Relaxed surfaces of Rh3Ge2 (P-3m1)

Miller indices refer to the conventional cell with roughly a = 4.0 Å, c = 5.1 Å. A slab's termination, or an adsorbate's site, needn't be the most stable one. Unless it was free, the lattice is the bulk crystal's, which may come from another functional.

A (0001) slab (6 Ge and 9 Rh atoms), relaxed in r2SCAN:
15
Lattice="4.0616 0 0 -2.0308 3.5175 0 0 0 28.2483" pbc="T T F"
Rh 0 2.345 7.396
Ge 2.031 1.172 7.756
Rh 0 0 8.929
Ge 0 2.345 9.95
Rh 2.031 1.172 10.61
Rh 0 2.345 12.435
Ge 2.031 1.172 13.051
Rh 0 0 14.124
Ge 0 2.345 15.197
Rh 2.031 1.172 15.814
Rh 0 2.345 17.638
Ge 2.031 1.172 18.298
Rh 0 0 19.319
Ge 0 2.345 20.492
Rh 2.031 1.172 20.852

A (01-11) slab (10 Ge and 15 Rh atoms), relaxed in r2SCAN:
25
Lattice="4.0616 0 0 -2.0308 6.3185 0 0 0 28.0255" pbc="T T F"
Rh 2.031 3.659 7.397
Ge 0 4.823 7.773
Rh 0 0.051 8.283
Ge 2.031 1.535 8.47
Rh 0 2.713 9.193
Rh 0 5.52 10.121
Ge 0 0.409 10.713
Rh 2.031 1.946 11.101
Ge 0 3.492 11.469
Rh 2.031 4.674 12.092
Rh 0 1.188 13.014
Ge 2.031 2.362 13.641
Rh 0 3.916 14.013
Ge 2.031 5.47 14.385
Rh 2.031 0.326 15.011
Rh 2.031 3.158 15.934
Ge 0 4.341 16.557
Rh 2.031 5.887 16.924
Ge 2.031 1.106 17.312
Rh 0 2.313 17.905
Rh 0 5.12 18.833
Ge 2.031 6.297 19.556
Rh 2.031 1.463 19.743
Ge 0 3.01 20.252
Rh 2.031 4.173 20.628

A (10-11) slab (10 Ge and 15 Rh atoms), relaxed in r2SCAN:
25
Lattice="4.0616 0 0 2.0308 6.3185 0 0 0 28.7134" pbc="T T F"
Ge 2.031 0.212 7.355
Rh 4.062 0.194 8.535
Rh 2.031 2.347 8.599
Rh 4.062 4.416 8.623
Ge 4.062 2.18 9.874
Ge 2.031 4.601 10.004
Rh 4.062 4.481 11.426
Rh 4.062 0.322 11.469
Rh 2.031 2.396 11.463
Ge 2.031 0.199 12.775
Ge 4.062 2.655 13.01
Rh 2.031 2.513 14.335
Rh 4.062 0.444 14.357
Rh 4.062 4.694 14.378
Ge 2.031 4.551 15.703
Ge 2.031 0.689 15.938
Rh 4.062 0.566 17.245
Rh 2.031 2.725 17.288
Rh 4.062 4.811 17.25
Ge 4.062 2.606 18.71
Ge 2.031 5.026 18.84
Rh 2.031 2.79 20.091
Rh 4.062 4.859 20.114
Rh 4.062 0.694 20.178
Ge 2.031 0.676 21.358

A (01-12) slab (12 Ge and 18 Rh atoms), relaxed in r2SCAN:
30
Lattice="4.0616 0 0 0 8.7773 0 0 0 25.1981" pbc="T T F"
Ge 2.031 1.492 7.149
Ge 2.031 7.132 7.434
Rh 0 8.738 7.362
Rh 0 2.775 7.53
Rh 0 5.852 7.475
Ge 0 4.383 9.342
Rh 2.031 8.66 9.391
Ge 0 1.224 9.546
Rh 2.031 2.826 9.497
Rh 2.031 5.713 9.524
Ge 2.031 7.232 11.379
Rh 0 2.736 11.504
Rh 0 8.547 11.546
Rh 0 5.641 11.581
Ge 2.031 4.051 11.735
Ge 0 1.268 13.463
Rh 2.031 8.455 13.617
Rh 2.031 2.583 13.694
Rh 2.031 5.549 13.653
Ge 0 6.864 13.819
Rh 0 2.492 15.701
Ge 2.031 4.095 15.652
Rh 0 8.383 15.674
Rh 0 5.436 15.807
Ge 2.031 0.936 15.856
Rh 2.031 2.543 17.669
Rh 2.031 8.244 17.724
Rh 2.031 5.358 17.836
Ge 0 6.964 17.764
Ge 0 3.827 18.049
